Relaxed crystal structures

Pt4Cu3Al (I4/mmm), relaxed in r2SCAN:
{"group": "I4/mmm", "cell": {"a": 3.98, "c": 13.728}, "sites": [["Pt", "8g", 0, 0.5, 0.1233], ["Cu", "2a", 0, 0, 0], ["Cu", "4e", 0, 0, 0.249], ["Al", "2b", 0, 0, 0.5]]}
